Relaxed structures from a DFT study of the (201)[010] symmetric tilt grain boundary in C11b MoSi2

They can include metastable forms and reference structures, such as a clean host or a free molecule. Learned potentials proposed many of the starting structures, and made any amorphous part.

One form of the boundary (34 Mo and 68 Si atoms), relaxed in r2SCAN:
102
Lattice="3.2018 0 0 0 15.9607 0 0 0 27.5159" pbc="T T T"
Si 0 8.256 0.15
Si 1.601 1.562 0.487
Mo 0 10.843 0.714
Si 1.601 4.073 0.96
Si 0 13.396 1.34
Mo 1.601 6.643 1.429
Si 0 15.917 1.839
Si 1.601 9.256 1.982
Mo 0 2.522 2.304
Si 1.601 11.81 2.663
Si 0 5.079 2.784
Si 0 7.651 3.07
Mo 1.601 14.35 3.165
Si 1.601 0.916 3.694
Mo 0 10.162 3.713
Si 1.601 3.504 4.116
Si 0 12.721 4.5
Mo 1.601 6.034 4.57
Si 0 15.304 5.138
Si 0 7.943 5.322
Mo 0 1.948 5.419
Si 1.601 9.966 5.588
Si 0 4.583 5.836
Mo 0 11.467 6.713
Si 1.601 2.324 7.252
Si 1.601 5.995 7.28
Mo 1.601 15.827 7.341
Si 0 8.93 7.407
Si 1.601 13.177 7.781
Mo 0 3.88 8.247
Si 1.601 10.603 8.477
Si 0 1.268 8.78
Mo 1.601 8.013 9.116
Si 0 14.733 9.142
Si 1.601 5.477 9.625
Mo 0 12.217 9.751
Si 1.601 2.918 10.075
Si 0 9.614 10.293
Mo 1.601 0.354 10.576
Si 0 7.057 10.827
Si 1.601 13.78 11.039
Mo 0 4.482 11.376
Si 1.601 11.262 11.564
Si 0 1.922 11.913
Mo 1.601 8.668 12.124
Si 0 15.371 12.401
Si 1.601 6.069 12.672
Mo 0 12.828 12.897
Si 1.601 3.535 13.224
Si 0 10.272 13.378
Mo 1.601 0.985 13.744
Si 0 7.705 13.907
Si 1.601 14.399 14.245
Mo 0 5.118 14.472
Si 1.601 11.888 14.718
Si 0 2.565 15.098
Mo 1.601 9.318 15.187
Si 0 0.043 15.597
Si 1.601 6.704 15.74
Mo 0 13.439 16.062
Si 1.601 4.151 16.421
Si 0 10.882 16.542
Si 0 8.31 16.828
Mo 1.601 1.611 16.923
Mo 0 5.799 17.47
Si 1.601 15.045 17.452
Si 1.601 12.457 17.874
Si 0 3.24 18.258
Mo 1.601 9.927 18.328
Si 0 0.657 18.896
Si 0 8.018 19.08
Mo 0 14.013 19.177
Si 1.601 5.995 19.346
Si 0 11.378 19.594
Mo 0 4.494 20.471
Si 1.601 9.965 21.038
Si 1.601 13.636 21.01
Mo 1.601 0.134 21.099
Si 0 7.031 21.165
Si 1.601 2.784 21.539
Mo 0 12.081 22.005
Si 1.601 5.358 22.235
Si 0 14.692 22.538
Si 0 1.228 22.9
Mo 1.601 7.948 22.874
Si 1.601 10.484 23.383
Mo 0 3.744 23.509
Si 1.601 13.043 23.833
Si 0 6.347 24.051
Mo 1.601 15.607 24.334
Si 0 8.904 24.585
Si 1.601 2.181 24.797
Mo 0 11.479 25.134
Si 1.601 4.699 25.322
Si 0 14.039 25.671
Mo 1.601 7.293 25.882
Si 0 0.59 26.159
Si 1.601 9.892 26.43
Mo 0 3.132 26.655
Si 1.601 12.426 26.982
Si 0 5.689 27.135
Mo 1.601 14.975 27.502

One form of the boundary (34 Mo and 68 Si atoms), relaxed in r2SCAN:
102
Lattice="3.2018 0 0 0 15.9607 0 0 0 27.1873" pbc="T T T"
Si 0.8 5.74 0.002
Si 2.401 14.991 0.174
Mo 0.8 8.303 0.532
Si 2.401 1.6 0.711
Si 0.8 10.875 1.053
Mo 2.401 4.154 1.297
Si 0.8 13.38 1.546
Si 2.401 6.701 1.823
Mo 0.8 15.947 1.971
Si 2.401 9.276 2.359
Si 0.8 2.649 2.626
Mo 2.401 11.823 2.877
Si 0.8 5.118 3.233
Si 2.401 14.357 3.37
Si 2.401 0.965 3.543
Mo 0.8 7.67 3.607
Si 0.8 10.249 4.279
Mo 2.401 3.527 4.45
Si 0.8 12.76 4.768
Si 2.401 6.123 5.039
Mo 0.8 15.348 5.154
Si 2.401 8.563 5.308
Si 2.401 1.262 5.718
Mo 2.401 11.172 6.055
Si 0.8 4.764 6.53
Si 2.401 13.876 6.557
Mo 0.8 2.329 7.137
Si 2.401 9.044 7.548
Si 0.8 15.658 7.655
Mo 2.401 6.42 7.792
Si 0.8 12.883 8.096
Si 2.401 3.915 8.347
Mo 0.8 10.522 8.71
Si 2.401 1.309 8.859
Si 0.8 7.959 9.123
Mo 2.401 14.67 9.365
Si 0.8 5.478 9.601
Si 2.401 12.116 9.946
Mo 0.8 2.887 10.165
Si 2.401 9.565 10.478
Si 0.8 0.309 10.685
Mo 2.401 7.021 10.977
Si 0.8 13.725 11.215
Si 2.401 4.472 11.47
Mo 0.8 11.168 11.766
Si 2.401 1.954 11.972
Si 0.8 8.593 12.301
Mo 2.401 15.319 12.488
Si 0.8 6.077 12.8
Si 2.401 12.74 13.066
Mo 0.8 3.522 13.302
Si 2.401 10.221 13.596
Si 0.8 0.97 13.768
Mo 2.401 7.658 14.126
Si 0.8 14.361 14.304
Si 2.401 5.086 14.647
Mo 0.8 11.807 14.891
Si 2.401 2.58 15.139
Si 0.8 9.26 15.417
Mo 2.401 0.014 15.565
Si 0.8 6.685 15.953
Si 2.401 13.312 16.219
Mo 0.8 4.138 16.471
Si 2.401 10.843 16.827
Si 0.8 1.604 16.964
Si 0.8 14.996 17.137
Mo 2.401 8.29 17.2
Si 2.401 5.712 17.873
Mo 0.8 12.434 18.044
Si 2.401 3.2 18.362
Si 0.8 9.838 18.633
Mo 2.401 0.613 18.747
Si 0.8 7.398 18.902
Si 0.8 14.699 19.312
Mo 0.8 4.789 19.649
Si 2.401 11.197 20.124
Si 0.8 2.085 20.151
Mo 2.401 13.632 20.73
Si 0.8 6.916 21.141
Si 2.401 0.302 21.249
Mo 0.8 9.541 21.386
Si 2.401 3.077 21.689
Si 0.8 12.045 21.941
Mo 2.401 5.439 22.303
Si 0.8 14.652 22.453
Si 2.401 8.002 22.717
Mo 0.8 1.29 22.959
Si 2.401 10.483 23.195
Si 0.8 3.845 23.54
Mo 2.401 13.073 23.759
Si 0.8 6.396 24.071
Si 2.401 15.652 24.279
Mo 0.8 8.94 24.571
Si 2.401 2.236 24.809
Si 0.8 11.489 25.064
Mo 2.401 4.793 25.36
Si 0.8 14.007 25.566
Si 2.401 7.368 25.894
Mo 0.8 0.642 26.082
Si 2.401 9.883 26.393
Si 0.8 3.221 26.66
Mo 2.401 12.439 26.895

One form of the boundary (36 Mo and 72 Si atoms), relaxed in r2SCAN:
108
Lattice="3.2018 0 0 0 15.9607 0 0 0 28.8972" pbc="T T T"
Si 0 5.119 0.04
Si 1.601 14.365 0.203
Mo 0 7.665 0.53
Si 1.601 0.972 0.77
Si 0 10.196 1.024
Mo 1.601 3.527 1.333
Si 0 12.728 1.479
Si 1.601 6.09 1.903
Mo 0 15.325 1.993
Si 1.601 8.601 2.412
Si 0 1.954 2.63
Mo 1.601 11.147 2.844
Si 0 4.472 3.225
Si 1.601 13.715 3.223
Mo 0 7.044 3.649
Si 1.601 0.37 3.854
Si 0 9.603 4.214
Mo 1.601 2.849 4.503
Si 0 12.116 4.591
Mo 0 14.718 4.926
Si 1.601 5.579 4.979
Si 0 1.336 6.172
Si 0 3.934 6.172
Si 0 8.155 6.172
Mo 1.601 10.705 6.172
Si 1.601 13.229 6.172
Si 1.601 5.579 7.364
Mo 0 14.718 7.417
Mo 1.601 2.849 7.84
Si 0 12.116 7.752
Si 0 9.603 8.129
Si 1.601 0.37 8.489
Mo 0 7.044 8.694
Si 0 4.472 9.118
Si 1.601 13.715 9.12
Mo 1.601 11.147 9.499
Si 0 1.954 9.713
Si 1.601 8.601 9.931
Si 1.601 6.09 10.44
Mo 0 15.325 10.35
Si 0 12.728 10.864
Mo 1.601 3.527 11.01
Si 0 10.196 11.319
Si 1.601 0.972 11.573
Mo 0 7.665 11.813
Si 1.601 14.365 12.14
Si 0 5.119 12.304
Mo 1.601 11.789 12.648
Si 0 2.596 12.828
Si 1.601 9.23 13.155
Mo 0 0 13.396
Si 1.601 6.731 13.637
Si 0 13.364 13.964
Mo 1.601 4.172 14.143
Si 0 10.842 14.488
Si 1.601 1.596 14.651
Mo 0 8.295 14.979
Si 1.601 14.988 15.219
Si 0 5.765 15.473
Mo 1.601 12.434 15.781
Si 0 3.233 15.928
Mo 0 0.635 16.441
Si 1.601 9.871 16.352
Si 1.601 7.36 16.86
Si 0 14.007 17.079
Mo 1.601 4.814 17.292
Si 1.601 2.245 17.672
Si 0 11.489 17.674
Mo 0 8.916 18.098
Si 1.601 15.591 18.303
Si 0 6.358 18.663
Si 0 3.845 19.039
Mo 1.601 13.112 18.951
Mo 0 1.243 19.375
Si 1.601 10.382 19.427
Si 1.601 2.732 20.62
Mo 1.601 5.255 20.62
Si 0 7.806 20.62
Si 0 12.027 20.62
Si 0 14.625 20.62
Si 1.601 10.382 21.813
Mo 0 1.243 21.866
Si 0 3.845 22.201
Mo 1.601 13.112 22.289
Si 0 6.358 22.578
Si 1.601 15.591 22.938
Mo 0 8.916 23.143
Si 1.601 2.245 23.569
Si 0 11.489 23.567
Mo 1.601 4.814 23.948
Si 0 14.007 24.162
Si 1.601 7.36 24.38
Mo 0 0.635 24.799
Si 1.601 9.871 24.888
Si 0 3.233 25.313
Mo 1.601 12.434 25.459
Si 0 5.765 25.768
Si 1.601 14.988 26.021
Mo 0 8.295 26.261
Si 1.601 1.596 26.589
Si 0 10.842 26.752
Mo 1.601 4.172 27.097
Si 0 13.364 27.276
Si 1.601 6.731 27.603
Mo 0 0 27.844
Si 1.601 9.23 28.086
Si 0 2.596 28.413
Mo 1.601 11.789 28.592

One form of the boundary (68 Mo and 136 Si atoms), relaxed in r2SCAN:
204
Lattice="6.4036 0 0 3.2018 15.9607 0 0 0 27.4245" pbc="T T T"
Si 0.8 0.796 0.011
Si 4.002 0.797 0.014
Mo 2.401 10.077 0.267
Mo 5.603 10.077 0.266
Si 0.8 3.299 0.543
Si 4.002 3.299 0.542
Si 5.603 12.662 0.79
Si 8.805 12.662 0.789
Mo 4.002 5.884 1.066
Mo 7.204 5.883 1.065
Si 5.603 15.164 1.318
Si 8.805 15.165 1.321
Si 4.002 8.482 1.542
Si 7.204 8.483 1.542
Mo 2.399 1.748 1.863
Mo 5.605 1.748 1.863
Si 4.002 11.054 2.075
Si 7.204 11.054 2.075
Si 2.401 4.277 2.388
Si 5.603 4.277 2.388
Mo 4.002 13.584 2.625
Mo 7.204 13.585 2.626
Si 2.399 6.822 2.836
Si 5.605 6.822 2.836
Si 0.801 0.173 3.222
Si 4.002 0.172 3.228
Mo 2.402 9.431 3.321
Mo 5.603 9.431 3.321
Si 0.8 2.687 3.771
Si 4.002 2.681 3.76
Si 5.603 12.038 3.943
Si 8.805 12.038 3.943
Mo 4.002 5.245 4.197
Mo 7.204 5.244 4.2
Si 4.002 7.821 4.562
Si 7.204 7.82 4.56
Si 5.604 14.525 4.56
Si 8.804 14.525 4.561
Mo 2.396 1.129 4.991
Mo 5.608 1.129 4.991
Si 4.002 10.443 5.077
Si 7.204 10.443 5.076
Si 2.431 3.683 5.595
Si 5.573 3.683 5.594
Mo 4.002 12.924 5.78
Mo 7.204 12.927 5.777
Si 2.396 6.223 5.942
Si 5.608 6.223 5.942
Mo 2.4 8.838 6.259
Mo 5.605 8.838 6.259
Si 4.002 15.585 6.327
Si 7.204 15.59 6.329
Si 2.071 2.101 7.522
Si 5.929 2.104 7.522
Mo 7.204 4.811 7.522
Mo 4.003 4.855 7.522
Si 4.002 7.341 7.522
Si 7.204 7.34 7.522
Si 4.002 10.805 7.522
Si 7.203 10.804 7.522
Si 5.606 13.824 7.522
Si 8.802 13.824 7.522
Si 4.002 15.585 8.718
Si 7.204 15.59 8.716
Mo 2.4 8.838 8.785
Mo 5.605 8.838 8.785
Si 2.396 6.223 9.102
Si 5.608 6.223 9.102
Mo 4.002 12.924 9.264
Mo 7.204 12.927 9.267
Si 2.431 3.683 9.45
Si 5.573 3.683 9.45
Si 4.002 10.443 9.967
Si 7.204 10.443 9.969
Mo 2.396 1.129 10.053
Mo 5.608 1.129 10.053
Si 4.002 7.821 10.483
Si 7.204 7.82 10.484
Si 5.604 14.525 10.484
Si 8.804 14.525 10.484
Mo 4.002 5.245 10.847
Mo 7.204 5.244 10.844
Si 5.603 12.038 11.101
Si 8.805 12.038 11.101
Si 0.8 2.687 11.274
Si 4.002 2.681 11.284
Mo 2.402 9.431 11.723
Mo 5.603 9.431 11.723
Si 0.801 0.173 11.823
Si 4.002 0.172 11.816
Si 2.399 6.822 12.208
Si 5.605 6.822 12.208
Mo 4.002 13.584 12.419
Mo 7.204 13.585 12.418
Si 2.401 4.277 12.656
Si 5.603 4.277 12.656
Si 4.002 11.054 12.969
Si 7.204 11.054 12.969
Mo 2.399 1.748 13.181
Mo 5.605 1.748 13.181
Si 4.002 8.482 13.502
Si 7.204 8.483 13.502
Si 5.603 15.164 13.726
Si 8.805 15.165 13.723
Mo 4.002 5.884 13.978
Mo 7.204 5.883 13.979
Si 5.603 12.662 14.255
Si 8.805 12.662 14.255
Si 0.8 3.299 14.502
Si 4.002 3.299 14.502
Mo 2.401 10.077 14.778
Mo 5.603 10.077 14.778
Si 0.8 0.796 15.033
Si 4.002 0.797 15.03
Si 2.401 7.478 15.254
Si 5.603 7.479 15.255
Mo 4 14.212 15.576
Mo 7.206 14.213 15.575
Si 2.401 4.907 15.787
Si 5.603 4.907 15.787
Si 4.002 11.684 16.1
Si 7.204 11.684 16.1
Mo 2.401 2.376 16.339
Mo 5.603 2.377 16.338
Si 4 9.138 16.548
Si 7.206 9.138 16.548
Si 5.603 15.789 16.94
Si 8.805 15.788 16.934
Mo 4.003 6.529 17.033
Mo 7.204 6.529 17.033
Si 5.603 13.279 17.472
Si 8.805 13.274 17.483
Si 0.8 3.923 17.655
Si 4.003 3.923 17.656
Mo 2.401 10.716 17.912
Mo 5.603 10.716 17.909
Si 0.801 1.436 18.273
Si 4.002 1.436 18.273
Si 2.401 8.141 18.272
Si 5.603 8.14 18.274
Mo 3.997 14.832 18.703
Mo 7.21 14.832 18.703
Si 2.401 5.517 18.788
Si 5.603 5.518 18.789
Si 4.032 12.278 19.306
Si 7.175 12.278 19.307
Mo 2.401 3.034 19.49
Mo 5.603 3.037 19.493
Si 3.997 9.738 19.654
Si 7.209 9.738 19.654
Si 2.401 0.371 20.041
Si 5.603 0.376 20.039
Mo 4 7.123 19.971
Mo 7.206 7.123 19.971
Si 0.803 2.137 21.234
Si 4 2.137 21.234
Si 2.402 5.156 21.234
Si 5.604 5.156 21.234
Si 2.401 8.621 21.234
Si 5.603 8.619 21.234
Mo 5.603 11.106 21.234
Mo 2.401 11.15 21.234
Si 3.677 13.856 21.234
Si 7.534 13.859 21.234
Si 2.401 0.371 22.428
Si 5.603 0.376 22.43
Mo 4 7.123 22.498
Mo 7.206 7.123 22.498
Si 3.997 9.738 22.815
Si 7.209 9.738 22.815
Mo 2.401 3.034 22.979
Mo 5.603 3.037 22.976
Si 4.032 12.278 23.163
Si 7.175 12.278 23.162
Si 2.401 5.517 23.681
Si 5.603 5.518 23.679
Mo 3.997 14.832 23.766
Mo 7.21 14.832 23.765
Si 0.801 1.436 24.196
Si 4.002 1.436 24.196
Si 2.401 8.141 24.197
Si 5.603 8.14 24.195
Mo 2.401 10.716 24.556
Mo 5.603 10.716 24.56
Si 0.8 3.923 24.813
Si 4.003 3.923 24.813
Si 5.603 13.279 24.997
Si 8.805 13.274 24.986
Mo 4.003 6.529 25.435
Mo 7.204 6.529 25.435
Si 5.603 15.789 25.529
Si 8.805 15.788 25.535
Si 4 9.138 25.92
Si 7.206 9.138 25.92
Mo 2.401 2.376 26.13
Mo 5.603 2.377 26.131
Si 4.002 11.684 26.368
Si 7.204 11.684 26.369
Si 2.401 4.907 26.682
Si 5.603 4.907 26.681
Mo 4 14.212 26.893
Mo 7.206 14.213 26.894
Si 2.401 7.478 27.215
Si 5.603 7.479 27.214

One form of the boundary (34 Mo and 68 Si atoms), relaxed in r2SCAN:
102
Lattice="3.2018 0 0 0 15.9607 0 0 0 27.017" pbc="T T T"
Si 0 5.582 0.086
Si 1.601 14.851 0.224
Mo 0 8.152 0.617
Si 1.601 1.409 0.74
Si 0 10.711 1.102
Mo 1.601 3.99 1.334
Si 0 13.23 1.567
Si 1.601 6.572 1.928
Mo 0 15.789 2.051
Si 1.601 9.09 2.445
Si 0 2.398 2.583
Mo 1.601 11.655 2.909
Si 0 4.956 3.171
Si 1.601 14.211 3.39
Mo 0 7.503 3.791
Si 1.601 0.771 3.86
Si 0 10.074 4.254
Mo 1.601 3.365 4.387
Si 0 12.632 4.716
Si 1.601 5.936 5.153
Mo 0 15.163 5.184
Si 0 1.686 5.623
Si 1.601 8.399 5.665
Mo 1.601 11.086 6.034
Si 0 4.278 6.146
Si 1.601 13.712 6.603
Mo 0 6.799 7.139
Si 1.601 0.13 7.177
Mo 1.601 2.597 7.273
Si 0 9.442 7.354
Si 0 12.174 7.741
Si 0 4.194 8.436
Si 0 1.461 8.823
Mo 1.601 10.577 8.905
Si 1.601 8.11 9
Mo 0 14.78 9.038
Si 1.601 5.732 9.575
Si 0 12.259 10.031
Mo 1.601 3.106 10.144
Si 1.601 0.419 10.512
Si 0 9.666 10.554
Mo 0 7.182 10.993
Si 1.601 13.916 11.024
Si 0 4.651 11.461
Mo 1.601 11.345 11.79
Si 0 2.093 11.924
Si 1.601 8.752 12.317
Mo 0 15.484 12.386
Si 1.601 6.231 12.787
Si 0 12.936 13.006
Mo 1.601 3.674 13.268
Si 0 10.379 13.594
Si 1.601 1.109 13.732
Mo 0 7.808 14.126
Si 1.601 14.552 14.249
Si 0 5.25 14.611
Mo 1.601 11.971 14.843
Si 0 2.731 15.075
Si 1.601 9.389 15.437
Mo 0 0.172 15.56
Si 1.601 6.871 15.954
Si 0 13.562 16.091
Mo 1.601 4.306 16.417
Si 0 11.005 16.679
Si 1.601 1.749 16.899
Mo 0 8.457 17.3
Si 1.601 15.189 17.369
Si 0 5.887 17.762
Mo 1.601 12.596 17.896
Si 0 3.329 18.225
Mo 0 0.798 18.693
Si 1.601 10.025 18.662
Si 0 14.275 19.132
Si 1.601 7.561 19.173
Mo 1.601 4.874 19.542
Si 0 11.682 19.655
Si 1.601 2.249 20.111
Mo 0 9.162 20.648
Si 1.601 15.831 20.686
Mo 1.601 13.364 20.781
Si 0 6.519 20.863
Si 0 3.786 21.25
Si 0 11.767 21.944
Si 0 14.499 22.331
Mo 1.601 5.384 22.413
Mo 0 1.181 22.546
Si 1.601 7.851 22.509
Si 1.601 10.229 23.083
Si 0 3.702 23.539
Mo 1.601 12.855 23.652
Si 1.601 15.542 24.021
Si 0 6.294 24.063
Si 1.601 2.045 24.532
Mo 0 8.778 24.501
Si 0 11.309 24.97
Mo 1.601 4.616 25.298
Si 0 13.867 25.432
Si 1.601 7.209 25.826
Mo 0 0.477 25.894
Si 1.601 9.73 26.295
Si 0 3.024 26.515
Mo 1.601 12.286 26.777

The cleaved cell (34 Mo and 68 Si atoms), relaxed in r2SCAN:
102
Lattice="3.2018 0 0 0 15.9607 0 0 0 40.1873" pbc="T T F"
Si 0.801 4.804 6.673
Mo 0.801 2.269 7.14
Si 2.402 8.964 7.433
Si 0.801 15.727 7.604
Mo 2.402 6.406 7.886
Si 0.801 13.08 8.144
Si 2.402 3.814 8.302
Mo 0.801 10.549 8.649
Si 2.402 1.308 8.802
Si 0.801 7.97 9.093
Mo 2.402 14.688 9.374
Si 0.801 5.442 9.619
Si 2.402 12.115 9.857
Mo 0.801 2.881 10.192
Si 2.402 9.586 10.383
Si 0.801 0.327 10.662
Mo 2.402 7.026 10.977
Si 0.801 13.725 11.172
Si 2.402 4.475 11.467
Mo 0.801 11.174 11.74
Si 2.402 1.946 11.962
Si 0.801 8.609 12.257
Mo 2.402 15.321 12.487
Si 0.801 6.083 12.781
Si 2.402 12.74 13.022
Mo 0.801 3.523 13.305
Si 2.402 10.224 13.55
Si 0.801 0.967 13.745
Mo 2.402 7.664 14.11
Si 0.801 14.355 14.271
Si 2.402 5.092 14.626
Mo 0.801 11.807 14.872
Si 2.402 2.578 15.12
Si 0.801 9.264 15.383
Mo 2.402 0.014 15.557
Si 0.801 6.688 15.928
Si 2.402 13.311 16.185
Mo 0.801 4.139 16.461
Si 2.402 10.842 16.789
Si 0.801 1.6 16.938
Si 0.801 14.987 17.11
Mo 2.402 8.293 17.182
Si 2.402 5.713 17.85
Mo 0.801 12.434 18.024
Si 2.402 3.197 18.333
Si 0.801 9.843 18.603
Mo 2.402 0.609 18.732
Si 0.801 7.403 18.879
Si 0.801 14.697 19.285
Mo 0.801 4.776 19.634
Si 0.801 2.082 20.12
Si 2.402 11.201 20.096
Mo 2.402 13.641 20.708
Si 0.801 6.916 21.117
Si 2.402 0.307 21.235
Mo 0.801 9.543 21.36
Si 2.402 3.069 21.688
Si 0.801 12.05 21.918
Mo 2.402 5.434 22.274
Si 0.801 14.658 22.44
Si 2.402 8.001 22.69
Mo 0.801 1.294 22.941
Si 2.402 10.488 23.171
Si 0.801 3.843 23.524
Mo 2.402 13.082 23.734
Si 0.801 6.396 24.045
Si 2.402 15.654 24.275
Mo 0.801 8.942 24.535
Si 2.402 2.235 24.805
Si 0.801 11.495 25.039
Mo 2.402 4.791 25.325
Si 0.801 14.021 25.557
Si 2.402 7.362 25.864
Mo 0.801 0.641 26.074
Si 2.402 9.886 26.361
Si 0.801 3.211 26.639
Mo 2.402 12.452 26.861
Si 0.801 5.739 27.164
Si 2.402 15.01 27.385
Mo 0.801 8.304 27.667
Si 2.402 1.597 27.922
Si 0.801 10.872 28.191
Mo 2.402 4.155 28.431
Si 0.801 13.399 28.701
Si 2.402 6.705 28.998
Mo 0.801 -0.001 29.196
Si 2.402 9.262 29.507
Si 0.801 2.603 29.807
Mo 2.402 11.826 29.978
Si 0.801 5.074 30.345
Si 2.402 14.376 30.578
Mo 0.801 7.662 30.784
Si 2.402 0.965 30.907
Si 0.801 10.23 31.369
Mo 2.402 3.511 31.536
Si 0.801 12.751 31.87
Si 2.402 6.04 32.032
Mo 0.801 15.359 32.335
Si 2.402 8.691 32.583
Mo 2.402 11.205 33.018
Si 2.402 1.462 33.143
Si 2.402 13.7 33.515

The cleaved cell (34 Mo and 68 Si atoms, net moment 0.7 μB), relaxed in r2SCAN with forces of up to 0.11 eV/Å left:
102
Lattice="3.2018 0 0 0 15.9607 0 0 0 40.1873" pbc="T T F"
Si 2.402 0.683 6.336
Si 0.801 4.853 7.021
Mo 0.801 2.281 7.449
Si 2.402 8.976 7.818
Si 0.801 15.526 7.87
Mo 2.402 6.42 8.249
Si 0.801 13.111 8.493
Si 2.402 3.836 8.671
Mo 0.801 10.567 9.005
Si 2.402 1.284 9.157
Si 0.801 7.981 9.463
Mo 2.402 14.698 9.786
Si 0.801 5.452 9.972
Si 2.402 12.142 10.219
Mo 0.801 2.888 10.534
Si 2.402 9.601 10.739
Si 0.801 0.331 11.026
Mo 2.402 7.037 11.332
Si 0.801 13.733 11.548
Si 2.402 4.479 11.817
Mo 0.801 11.18 12.099
Si 2.402 1.954 12.314
Si 0.801 8.619 12.617
Mo 2.402 15.331 12.86
Si 0.801 6.091 13.138
Si 2.402 12.749 13.385
Mo 0.801 3.533 13.658
Si 2.402 10.233 13.908
Si 0.801 0.978 14.105
Mo 2.402 7.672 14.467
Si 0.801 14.365 14.637
Si 2.402 5.101 14.981
Mo 0.801 11.815 15.234
Si 2.402 2.589 15.476
Si 0.801 9.272 15.743
Mo 2.402 0.026 15.921
Si 0.801 6.697 16.285
Si 2.402 13.321 16.546
Mo 0.801 4.149 16.817
Si 2.402 10.849 17.149
Si 0.801 1.611 17.296
Mo 2.402 8.301 17.541
Si 0.801 14.996 17.471
Si 2.402 5.723 18.207
Mo 0.801 12.443 18.387
Si 2.402 3.207 18.691
Si 0.801 9.852 18.963
Mo 2.402 0.621 19.091
Si 0.801 7.413 19.24
Si 0.801 14.709 19.647
Mo 0.801 4.783 19.99
Si 0.801 2.093 20.475
Si 2.402 11.208 20.456
Mo 2.402 13.646 21.064
Si 0.801 6.921 21.476
Si 2.402 0.314 21.594
Mo 0.801 9.549 21.717
Si 2.402 3.071 22.059
Si 0.801 12.056 22.279
Mo 2.402 5.44 22.632
Si 0.801 14.665 22.8
Si 2.402 8.007 23.049
Mo 0.801 1.303 23.295
Si 2.402 10.494 23.53
Si 0.801 3.85 23.887
Mo 2.402 13.089 24.089
Si 0.801 6.402 24.404
Si 2.402 15.661 24.639
Mo 0.801 8.948 24.892
Si 2.402 2.241 25.171
Si 0.801 11.504 25.398
Mo 2.402 4.798 25.684
Si 0.801 14.032 25.919
Si 2.402 7.368 26.223
Mo 0.801 0.65 26.425
Si 2.402 9.894 26.718
Si 0.801 3.21 27.004
Mo 2.402 12.458 27.213
Si 0.801 5.741 27.523
Si 2.402 15.026 27.757
Mo 0.801 8.31 28.028
Si 2.402 1.602 28.304
Si 0.801 10.882 28.545
Mo 2.402 4.162 28.788
Si 0.801 13.416 29.053
Si 2.402 6.714 29.35
Mo 0.801 0.011 29.541
Si 2.402 9.272 29.862
Si 0.801 2.553 30.185
Mo 2.402 11.826 30.324
Si 0.801 5.079 30.672
Si 2.402 14.403 30.89
Mo 0.801 7.672 31.156
Si 2.402 0.997 31.445
Si 0.801 10.264 31.715
Mo 2.402 3.557 31.837
Si 0.801 12.79 32.203
Si 2.402 6.02 32.372
Mo 0.801 15.304 32.64
Si 2.402 8.734 32.904
Mo 2.402 11.226 33.372
Si 2.402 13.75 33.851
